Relaxed structures: Pnnm Ti2Se(100) on Fm-3m CoSi2(111)

3 cells of Ti2Se(100) on 12 of CoSi2(111), with [001] along [2-31]; the film is strained by +2.2% and −4.0% in the plane and +0.8% along its normal. The learned potential PET-MAD placed the film on the substrate, for up to three pairs of terminations. DFT then relaxed up to 6 Å on each side of the interface, with the rest of the substrate held and the rest of the film rigid, and the same atoms of each slab alone.

The interface (48 Co, 36 Se, 96 Si and 72 Ti atoms), relaxed in r2SCAN+rVV10:
252
Lattice="-1.8766 9.7513 0 -15.0131 0 0 0 0 35.84" pbc="T T F"
Si -15.018 2.168 6.501
Si -11.265 2.168 6.501
Si -7.512 2.168 6.501
Si -3.759 2.168 6.501
Si -13.142 5.418 6.501
Si -9.389 5.418 6.501
Si -5.635 5.418 6.501
Si -1.882 5.418 6.501
Si -15.018 8.669 6.501
Si -11.265 8.669 6.501
Si -7.512 8.669 6.501
Si -3.759 8.669 6.501
Co -13.141 3.248 7.118
Co -9.387 3.248 7.118
Co -5.634 3.248 7.118
Co -1.881 3.248 7.118
Co -15.017 6.499 7.118
Co -11.264 6.499 7.118
Co -7.511 6.499 7.118
Co -3.757 6.499 7.118
Co -13.141 9.749 7.118
Co -9.387 9.749 7.118
Co -5.634 9.749 7.118
Co -1.881 9.749 7.118
Si -13.14 1.083 7.895
Si -9.387 1.083 7.895
Si -5.634 1.083 7.895
Si -1.881 1.083 7.895
Si -15.017 4.333 7.895
Si -11.264 4.333 7.895
Si -7.51 4.333 7.895
Si -3.757 4.333 7.895
Si -13.14 7.584 7.895
Si -9.387 7.584 7.895
Si -5.634 7.584 7.895
Si -1.88 7.584 7.895
Si -11.263 0.002 9.419
Si -7.509 0.002 9.419
Si -3.756 0.002 9.419
Si -0.003 0.002 9.419
Si -13.139 3.252 9.419
Si -9.386 3.252 9.419
Si -5.633 3.252 9.419
Si -1.879 3.252 9.419
Si -15.016 6.502 9.419
Si -11.263 6.502 9.419
Si -7.509 6.502 9.419
Si -3.756 6.502 9.419
Co -13.143 1.084 10.192
Co -9.39 1.084 10.192
Co -5.636 1.084 10.192
Co -1.883 1.084 10.192
Co -15.02 4.334 10.192
Co -11.266 4.334 10.192
Co -7.513 4.334 10.192
Co -3.76 4.334 10.192
Co -13.143 7.585 10.192
Co -9.39 7.585 10.192
Co -5.636 7.585 10.192
Co -1.883 7.585 10.192
Si -15.017 2.168 10.959
Si -11.263 2.168 10.959
Si -7.51 2.168 10.959
Si -3.757 2.168 10.959
Si -13.14 5.418 10.959
Si -9.387 5.418 10.959
Si -5.633 5.418 10.959
Si -1.88 5.418 10.959
Si -15.017 8.669 10.959
Si -11.263 8.669 10.959
Si -7.51 8.669 10.959
Si -3.757 8.669 10.959
Si -13.127 1.087 12.487
Si -9.396 1.06 12.492
Si -5.678 1.079 12.493
Si -1.876 1.084 12.488
Si -14.981 4.344 12.494
Si -11.257 4.326 12.493
Si -7.542 4.328 12.497
Si -3.771 4.337 12.479
Si -13.131 7.579 12.485
Si -9.381 7.556 12.492
Si -5.629 7.6 12.483
Si -1.881 7.593 12.478
Co -3.781 2.155 13.217
Co -5.649 5.433 13.221
Co -1.879 5.43 13.211
Co -15.019 8.67 13.249
Co -14.995 2.172 13.259
Co -11.257 2.17 13.269
Co -7.556 2.168 13.293
Co -13.094 5.43 13.311
Co -9.407 5.398 13.329
Co -11.249 8.635 13.276
Co -7.509 8.664 13.266
Co -3.741 8.679 13.266
Si -1.888 3.253 13.922
Si -14.99 0.016 14.029
Si -3.755 0.009 14.006
Si -5.651 3.273 13.977
Si -15.006 6.503 13.964
Si -7.505 6.492 14.03
Si -3.772 6.5 14.005
Si -13.124 9.744 13.985
Si -9.393 9.741 14.04
Si -9.421 3.248 14.117
Si -13.113 3.26 14.066
Si -11.245 6.507 14.119
Si -1.913 5.383 15.433
Si -14.985 2.139 15.513
Si -3.776 2.208 15.457
Si -5.626 5.466 15.479
Si -7.477 8.604 15.498
Si -14.98 8.707 15.507
Si -3.759 8.681 15.5
Si -11.242 2.12 15.551
Si -7.611 2.163 15.56
Si -9.436 5.398 15.608
Si -13.026 5.467 15.619
Si -11.228 8.617 15.562
Co -1.936 3.3 16.182
Co -14.977 6.512 16.222
Co -5.647 3.316 16.287
Co -7.531 6.454 16.345
Co -13.095 9.643 16.252
Co -5.588 9.742 16.349
Co -14.983 0.027 16.392
Co -7.516 0.011 16.359
Co -13.073 3.246 16.4
Co -3.772 6.473 16.36
Co -9.482 3.235 16.602
Si -1.884 7.505 16.597
Si -5.646 1.116 16.661
Si -14.992 4.286 16.684
Co -11.194 6.543 16.667
Si -1.923 1.215 16.828
Si -7.561 4.247 16.878
Si -9.289 7.604 16.979
Si -9.492 0.971 17.071
Si -12.885 1.086 17.122
Si -3.768 4.341 17.257
Si -11.383 4.412 17.276
Si -13.164 7.592 17.253
Si -4.948 7.925 17.639
Ti -7.239 8.823 18.146
Ti -5.936 5.651 18.216
Ti -5.272 2.529 18.623
Se -16.531 8.592 18.63
Ti -9.233 5.161 18.667
Se -15.872 5.337 18.664
Se -15.236 2.037 18.797
Ti -3.087 6.546 19
Ti -1.8 0.016 19.097
Ti -2.306 3.214 19.114
Ti -12.649 9.53 19.128
Ti -8.634 1.868 19.216
Ti -11.236 2.749 19.2
Ti -10.013 8.444 19.232
Ti -13.784 3.991 19.334
Ti -11.842 6.215 19.251
Ti -14.539 7.27 19.491
Ti -13.359 0.741 19.635
Se -6.482 0.608 19.838
Se -7.078 3.885 19.79
Se -7.785 7.038 19.793
Ti -5.214 7.726 20.224
Ti -4.444 4.458 20.264
Ti -3.862 1.127 20.379
Ti -1.297 5.162 21.116
Ti -1.985 8.401 21.103
Ti -0.701 1.915 21.165
Se -13.627 5.744 21.305
Se -13.003 2.55 21.365
Se -14.249 9.001 21.373
Ti -9.016 3.465 21.507
Ti -9.659 6.667 21.531
Ti -8.398 0.196 21.575
Ti -6.383 2.334 21.722
Ti -7.01 5.583 21.698
Ti -7.676 8.797 21.702
Ti -10.831 1.325 21.849
Ti -12.081 7.796 21.843
Ti -11.459 4.548 21.878
Ti -3.515 6.379 22.346
Ti -2.88 3.124 22.392
Ti -4.154 9.62 22.369
Se -4.459 1.069 22.83
Se -5.067 4.328 22.792
Ti -15.243 7.086 22.847
Se -5.703 7.574 22.787
Ti -13.992 0.594 22.864
Ti -14.618 3.856 22.875
Se -8.572 1.848 23.471
Se -9.194 5.085 23.46
Se -9.826 8.332 23.473
Se -1.018 1.847 23.686
Se -1.654 5.103 23.665
Se -2.268 8.349 23.664
Ti -6.508 0.586 24.218
Ti -7.133 3.836 24.218
Ti -7.759 7.087 24.218
Se -11.953 1.087 24.301
Se -12.579 4.338 24.301
Se -13.204 7.588 24.301
Ti -10.378 3.127 24.819
Ti -11.004 6.377 24.819
Ti -11.63 9.628 24.819
Ti -3.312 1.307 25.073
Ti -3.937 4.558 25.073
Ti -4.563 7.808 25.073
Ti -0.806 0.21 25.535
Ti -13.817 2.379 25.484
Ti -1.432 3.46 25.535
Ti -14.442 5.629 25.484
Ti -2.058 6.711 25.535
Ti -15.068 8.88 25.484
Se -5.539 2.493 25.649
Se -6.165 5.743 25.649
Se -6.79 8.994 25.649
Ti -8.131 1.912 26.158
Ti -8.756 5.162 26.158
Ti -9.382 8.413 26.158
Ti -11.298 1.234 26.796
Ti -11.923 4.485 26.796
Ti -12.549 7.735 26.796
Ti -3.667 2.938 27.329
Ti -4.292 6.189 27.329
Ti -4.918 9.439 27.329
Se -14.014 0.637 27.471
Ti -5.718 0.756 27.517
Se -14.639 3.888 27.471
Ti -6.344 4.007 27.517
Se -15.265 7.138 27.471
Ti -6.969 7.257 27.517
Ti -1.225 1.829 27.768
Ti -1.85 5.079 27.768
Ti -2.476 8.33 27.768
Ti -9.025 0.021 28.078
Ti -9.65 3.272 28.078
Ti -10.275 6.522 28.078
Ti -12.768 2.603 28.519
Ti -13.393 5.854 28.519
Ti -14.019 9.104 28.519
Se -7.485 2.06 28.788
Se -8.111 5.31 28.788
Se -8.736 8.561 28.788
Se -3.549 1.275 29.124
Se -4.174 4.526 29.124
Se -4.8 7.776 29.124
Se -10.814 1.318 29.448
Se -11.439 4.569 29.448
Se -12.065 7.819 29.448

The strained slab of Pnnm Ti2Se(100) alone (36 Se and 72 Ti atoms), relaxed in r2SCAN+rVV10:
108
Lattice="-1.8766 9.7513 0 -15.0131 0 0 0 0 25.6" pbc="T T F"
Se -15.198 2.074 7.193
Se -15.824 5.324 7.193
Se -16.449 8.575 7.193
Ti -5.105 2.628 7.468
Ti -5.731 5.879 7.468
Ti -6.356 9.129 7.468
Ti -1.656 0.069 8.045
Ti -2.281 3.319 8.045
Ti -2.907 6.57 8.045
Ti -8.782 1.845 8.284
Ti -9.408 5.096 8.284
Ti -10.033 8.346 8.284
Se -6.45 0.663 8.512
Ti -13.398 0.763 8.475
Ti -11.223 2.973 8.454
Se -7.076 3.914 8.512
Ti -14.023 4.014 8.475
Ti -11.849 6.224 8.453
Se -7.701 7.164 8.512
Ti -14.649 7.264 8.476
Ti -12.474 9.473 8.454
Ti -3.812 1.267 9.214
Ti -4.437 4.517 9.214
Ti -5.063 7.767 9.214
Ti -0.667 1.955 9.864
Ti -1.292 5.205 9.864
Ti -1.918 8.456 9.864
Se -13.042 2.54 10.293
Se -13.668 5.79 10.293
Se -14.293 9.04 10.293
Ti -8.301 0.245 10.452
Ti -6.299 2.398 10.501
Ti -8.926 3.495 10.452
Ti -6.925 5.649 10.501
Ti -9.552 6.746 10.453
Ti -7.55 8.899 10.501
Ti -10.814 1.352 10.795
Ti -11.439 4.603 10.795
Ti -12.065 7.853 10.796
Ti -2.847 3.174 11.226
Ti -3.473 6.425 11.226
Ti -4.098 9.675 11.226
Se -4.422 1.123 11.691
Se -5.048 4.373 11.691
Se -5.673 7.624 11.691
Ti -13.964 0.641 11.777
Ti -14.59 3.891 11.777
Ti -15.216 7.141 11.777
Se -8.538 1.881 12.382
Se -9.164 5.132 12.382
Se -9.789 8.382 12.382
Se -1.004 1.892 12.51
Se -1.629 5.143 12.51
Se -2.255 8.393 12.51
Ti -6.474 0.631 13.105
Ti -7.1 3.881 13.105
Ti -7.725 7.132 13.105
Se -11.92 1.132 13.188
Se -12.545 4.383 13.188
Se -13.171 7.633 13.188
Ti -10.345 3.172 13.706
Ti -10.97 6.423 13.706
Ti -11.596 9.673 13.706
Ti -3.278 1.352 13.96
Ti -3.903 4.603 13.96
Ti -4.529 7.853 13.96
Ti -0.773 0.255 14.422
Ti -13.783 2.424 14.37
Ti -1.399 3.505 14.422
Ti -14.409 5.674 14.37
Ti -2.024 6.756 14.422
Ti -15.034 8.925 14.37
Se -5.506 2.538 14.536
Se -6.131 5.788 14.536
Se -6.757 9.039 14.536
Ti -8.097 1.957 15.045
Ti -8.723 5.207 15.045
Ti -9.348 8.458 15.045
Ti -11.264 1.28 15.683
Ti -11.89 4.53 15.683
Ti -12.515 7.78 15.683
Ti -3.633 2.983 16.216
Ti -4.259 6.234 16.216
Ti -4.884 9.484 16.216
Se -13.98 0.683 16.358
Ti -5.685 0.801 16.404
Se -14.606 3.933 16.358
Ti -6.31 4.052 16.404
Se -15.231 7.184 16.358
Ti -6.936 7.302 16.404
Ti -1.191 1.874 16.655
Ti -1.817 5.124 16.655
Ti -2.442 8.375 16.655
Ti -8.991 0.067 16.965
Ti -9.616 3.317 16.965
Ti -10.242 6.567 16.965
Ti -12.734 2.648 17.406
Ti -13.36 5.899 17.406
Ti -13.985 9.149 17.406
Se -7.452 2.105 17.675
Se -8.077 5.355 17.675
Se -8.703 8.606 17.675
Se -3.515 1.32 18.01
Se -4.141 4.571 18.01
Se -4.766 7.821 18.01
Se -10.78 1.363 18.335
Se -11.406 4.614 18.335
Se -12.031 7.864 18.335

The interface (48 Co, 36 Se, 96 Si and 72 Ti atoms), relaxed in r2SCAN+rVV10:
252
Lattice="-1.8766 9.7513 0 -15.0131 0 0 0 0 38.4" pbc="T T F"
Si -15.018 2.168 7.604
Si -11.265 2.168 7.604
Si -7.512 2.168 7.604
Si -3.759 2.168 7.604
Si -13.142 5.418 7.604
Si -9.389 5.418 7.604
Si -5.635 5.418 7.604
Si -1.882 5.418 7.604
Si -15.018 8.669 7.604
Si -11.265 8.669 7.604
Si -7.512 8.669 7.604
Si -3.759 8.669 7.604
Co -13.141 3.248 8.221
Co -9.387 3.248 8.221
Co -5.634 3.248 8.221
Co -1.881 3.248 8.221
Co -15.017 6.499 8.221
Co -11.264 6.499 8.221
Co -7.511 6.499 8.221
Co -3.757 6.499 8.221
Co -13.141 9.749 8.221
Co -9.387 9.749 8.221
Co -5.634 9.749 8.221
Co -1.881 9.749 8.221
Si -13.14 1.083 8.998
Si -9.387 1.083 8.998
Si -5.634 1.083 8.998
Si -1.881 1.083 8.998
Si -15.017 4.333 8.998
Si -11.264 4.333 8.998
Si -7.51 4.333 8.998
Si -3.757 4.333 8.998
Si -13.14 7.584 8.998
Si -9.387 7.584 8.998
Si -5.634 7.584 8.998
Si -1.88 7.584 8.998
Si -11.263 0.002 10.521
Si -7.509 0.002 10.521
Si -3.756 0.002 10.521
Si -0.003 0.002 10.521
Si -13.139 3.252 10.521
Si -9.386 3.252 10.521
Si -5.633 3.252 10.521
Si -1.879 3.252 10.521
Si -15.016 6.502 10.521
Si -11.263 6.502 10.521
Si -7.509 6.502 10.521
Si -3.756 6.502 10.521
Co -13.143 1.084 11.294
Co -9.39 1.084 11.294
Co -5.636 1.084 11.294
Co -1.883 1.084 11.294
Co -15.02 4.334 11.294
Co -11.266 4.334 11.294
Co -7.513 4.334 11.294
Co -3.76 4.334 11.294
Co -13.143 7.585 11.294
Co -9.39 7.585 11.294
Co -5.636 7.585 11.294
Co -1.883 7.585 11.294
Si -15.017 2.168 12.061
Si -11.263 2.168 12.061
Si -7.51 2.168 12.061
Si -3.757 2.168 12.061
Si -13.14 5.418 12.061
Si -9.387 5.418 12.061
Si -5.633 5.418 12.061
Si -1.88 5.418 12.061
Si -15.017 8.669 12.061
Si -11.263 8.669 12.061
Si -7.51 8.669 12.061
Si -3.757 8.669 12.061
Si -9.442 1.043 13.608
Si -13.109 1.058 13.587
Si -5.661 1.083 13.566
Si -1.805 1.113 13.588
Si -14.983 4.345 13.582
Si -11.29 4.299 13.59
Si -7.58 4.336 13.59
Si -3.747 4.357 13.567
Si -13.122 7.56 13.588
Si -9.459 7.575 13.595
Si -5.641 7.617 13.574
Si -1.839 7.604 13.585
Co -3.724 2.176 14.288
Co -5.658 5.445 14.299
Co -1.861 5.437 14.335
Co -7.563 8.679 14.345
Co -3.711 8.699 14.327
Co -7.567 2.147 14.355
Co -14.92 2.2 14.406
Co -13.123 5.408 14.42
Co -9.474 5.406 14.428
Co -14.964 8.647 14.398
Co -11.288 2.139 14.461
Co -11.313 8.644 14.502
Si -5.652 3.243 14.912
Si -3.762 -0.001 14.973
Si -7.565 6.508 15.018
Si -3.75 6.525 15.033
Si -14.945 0.023 15.123
Si -1.831 3.255 15.052
Si -9.441 9.747 15.143
Si -9.418 3.23 15.178
Si -14.984 6.495 15.154
Si -11.272 0.01 15.284
Si -13.071 3.295 15.26
Si -11.315 6.505 15.279
Si -3.68 2.151 16.492
Si -1.784 5.442 16.547
Si -5.692 5.47 16.503
Si -7.59 2.096 16.629
Si -7.619 8.718 16.586
Si -3.64 8.7 16.557
Si -14.832 2.253 16.697
Si -13.18 5.43 16.693
Si -9.562 5.366 16.716
Si -14.942 8.598 16.667
Si -11.294 2.147 16.785
Si -11.399 8.639 16.835
Co -5.626 3.284 17.107
Co -5.579 9.747 17.215
Co -7.622 6.498 17.281
Co -1.779 3.3 17.369
Co -3.729 6.548 17.362
Co -14.848 0.034 17.463
Co -9.421 3.19 17.522
Si -3.727 4.341 17.512
Co -9.432 9.732 17.533
Co -15.052 6.392 17.551
Co -11.379 0.003 17.743
Si -7.52 4.283 17.747
Si -5.761 7.61 17.675
Si -1.715 1.123 17.813
Si -5.612 1.172 17.848
Co -11.439 6.4 17.833
Co -12.95 3.44 17.87
Si -1.775 7.638 18.005
Si -9.543 7.507 18.054
Si -9.442 1.006 18.334
Si -14.986 4.273 18.343
Si -13.159 1.272 18.365
Si -13.351 7.582 18.413
Si -10.941 4.306 18.663
Ti -2.186 5.476 19.414
Se -3.486 0.241 19.508
Se -4.641 6.626 19.55
Se -4.137 3.548 19.656
Ti -3.099 8.827 19.771
Se -7.893 6.03 19.872
Se -8.49 9.246 19.916
Ti -1.984 2.336 20.003
Ti -11.184 1.908 20.13
Se -7.215 2.784 20.075
Ti -14.468 6.215 20.371
Ti -15.028 9.464 20.402
Ti -13.763 3.001 20.551
Ti -6.438 8.041 20.744
Ti -12.475 8.405 20.671
Ti -5.174 1.558 20.774
Ti -9.262 4.037 20.752
Ti -11.941 5.23 20.796
Ti -9.873 7.281 20.805
Ti -8.519 0.808 20.856
Ti -5.863 4.83 20.863
Se -0.259 0.971 21.221
Se -1.527 7.45 21.206
Se -0.914 4.236 21.317
Ti -2.852 0.354 21.916
Ti -4.059 6.887 21.909
Ti -3.471 3.757 21.975
Ti -7.443 6.188 22.538
Ti -8.039 9.399 22.534
Ti -6.804 2.913 22.591
Se -9.468 2.321 22.709
Se -10.059 5.561 22.732
Se -10.678 8.817 22.736
Ti -13.421 1.392 23.002
Ti -14.045 4.671 23.013
Ti -14.677 7.915 22.987
Ti -2.312 8.995 23.13
Ti -1.041 2.483 23.179
Ti -1.687 5.776 23.179
Ti -10.986 0.282 23.263
Ti -11.623 3.525 23.278
Ti -12.227 6.795 23.321
Ti -4.526 1.723 23.873
Ti -5.144 4.992 23.888
Ti -5.786 8.237 23.867
Se -2.351 0.513 24.344
Ti -7.831 1 24.287
Ti -8.459 4.245 24.295
Ti -9.083 7.498 24.294
Se -2.976 3.755 24.374
Se -3.613 7.03 24.352
Se -13.877 3.009 24.98
Se -14.503 6.26 24.98
Se -15.128 9.51 24.98
Se -6.375 3.009 25.091
Se -7 6.259 25.091
Se -7.626 9.51 25.091
Ti -0.301 1.015 25.66
Ti -0.926 4.265 25.66
Ti -1.552 7.516 25.66
Se -9.861 0.508 25.759
Se -10.486 3.759 25.759
Se -11.112 7.009 25.759
Ti -12.055 1.724 26.271
Ti -12.68 4.974 26.271
Ti -13.306 8.225 26.271
Ti -3.481 0.296 26.619
Ti -4.107 3.547 26.619
Ti -4.732 6.797 26.619
Ti -8.616 2.465 26.925
Ti -9.242 5.716 26.925
Ti -9.867 8.966 26.925
Ti -5.964 1.396 26.981
Ti -6.59 4.646 26.981
Ti -7.215 7.897 26.981
Se -1.893 2.358 27.109
Se -2.518 5.608 27.109
Se -3.144 8.859 27.109
Ti -14.295 2.94 27.62
Ti -14.921 6.191 27.62
Ti -15.546 9.441 27.62
Ti -10.498 0.363 28.25
Ti -11.123 3.614 28.25
Ti -11.749 6.864 28.25
Ti -0.915 0.886 28.881
Se -7.783 0.953 28.897
Ti -3.706 1.901 28.926
Ti -1.541 4.136 28.881
Se -8.409 4.203 28.897
Ti -4.332 5.151 28.926
Ti -2.167 7.387 28.881
Se -9.034 7.453 28.897
Ti -4.957 8.402 28.926
Ti -6.154 3.017 29.149
Ti -6.78 6.267 29.149
Ti -7.405 9.517 29.149
Ti -12.738 1.584 29.543
Ti -13.364 4.834 29.543
Ti -13.989 8.085 29.543
Ti -9.639 2.243 29.956
Ti -10.265 5.493 29.956
Ti -10.89 8.744 29.956
Se -14.905 2.802 30.253
Se -15.53 6.053 30.253
Se -16.156 9.303 30.253
Se -10.958 0.281 30.909
Se -11.583 3.532 30.909
Se -12.209 6.782 30.909

The strained slab of Pnnm Ti2Se(100) alone (36 Se and 72 Ti atoms), relaxed in r2SCAN+rVV10:
108
Lattice="-1.8766 9.7513 0 -15.0131 0 0 0 0 25.6" pbc="T T F"
Se -3.418 0.344 6.869
Se -4.044 3.594 6.869
Se -4.669 6.844 6.869
Se -7.361 2.855 7.549
Se -7.986 6.105 7.549
Se -8.612 9.355 7.549
Ti -2.078 2.31 7.799
Ti -2.703 5.56 7.8
Ti -3.329 8.811 7.8
Ti -5.195 1.64 8.275
Ti -5.821 4.89 8.275
Ti -6.446 8.14 8.275
Ti -13.588 3.085 8.656
Ti -14.215 6.335 8.656
Ti -14.841 9.585 8.656
Ti -11.184 1.962 8.842
Ti -11.811 5.219 8.842
Ti -12.436 8.468 8.841
Ti -8.44 0.931 8.879
Ti -9.067 4.181 8.878
Ti -9.691 7.431 8.879
Se -0.247 1.016 8.951
Se -0.873 4.266 8.952
Se -1.499 7.516 8.952
Ti -2.954 0.433 9.53
Ti -3.579 3.683 9.53
Ti -4.205 6.933 9.53
Ti -6.751 2.994 10.204
Ti -7.377 6.244 10.204
Ti -8.002 9.495 10.204
Se -9.377 2.407 10.691
Se -10.003 5.657 10.691
Se -10.628 8.908 10.691
Ti -13.462 1.444 10.832
Ti -14.087 4.694 10.832
Ti -14.714 7.945 10.833
Ti -1.104 2.53 10.888
Ti -1.73 5.78 10.888
Ti -2.355 9.031 10.888
Ti -10.974 0.338 11.176
Ti -11.599 3.589 11.176
Ti -12.225 6.84 11.176
Ti -4.555 1.777 11.541
Ti -5.181 5.027 11.541
Ti -5.806 8.278 11.541
Se -2.372 0.566 12.044
Se -2.998 3.816 12.044
Se -3.623 7.066 12.044
Ti -7.801 1.059 12.14
Ti -8.427 4.309 12.14
Ti -9.052 7.559 12.141
Se -13.873 3.058 12.755
Se -14.499 6.308 12.755
Se -15.124 9.559 12.755
Se -6.371 3.057 12.866
Se -6.996 6.308 12.866
Se -7.622 9.558 12.866
Ti -0.297 1.063 13.435
Ti -0.922 4.314 13.435
Ti -1.548 7.564 13.435
Se -9.857 0.557 13.534
Se -10.482 3.807 13.534
Se -11.108 7.058 13.534
Ti -12.051 1.772 14.046
Ti -12.676 5.023 14.046
Ti -13.302 8.273 14.046
Ti -3.477 0.345 14.395
Ti -4.103 3.595 14.395
Ti -4.728 6.846 14.395
Ti -8.612 2.514 14.7
Ti -9.238 5.764 14.7
Ti -9.863 9.014 14.7
Ti -5.96 1.445 14.756
Ti -6.586 4.695 14.756
Ti -7.211 7.945 14.756
Se -1.889 2.406 14.884
Se -2.514 5.657 14.884
Se -3.14 8.907 14.884
Ti -14.291 2.989 15.395
Ti -14.916 6.239 15.395
Ti -15.542 9.49 15.395
Ti -10.494 0.412 16.025
Ti -11.119 3.662 16.025
Ti -11.745 6.913 16.025
Ti -0.911 0.934 16.656
Se -7.779 1.001 16.672
Ti -3.702 1.949 16.701
Ti -1.537 4.185 16.656
Se -8.405 4.252 16.672
Ti -4.327 5.2 16.701
Ti -2.162 7.435 16.656
Se -9.03 7.502 16.672
Ti -4.953 8.45 16.701
Ti -6.15 3.065 16.924
Ti -6.776 6.316 16.924
Ti -7.401 9.566 16.924
Ti -12.734 1.632 17.318
Ti -13.36 4.883 17.318
Ti -13.985 8.133 17.318
Ti -9.635 2.291 17.732
Ti -10.261 5.542 17.732
Ti -10.886 8.792 17.732
Se -14.901 2.851 18.028
Se -15.526 6.101 18.028
Se -16.152 9.352 18.028
Se -10.954 0.33 18.683
Se -11.579 3.58 18.683
Se -12.205 6.831 18.683
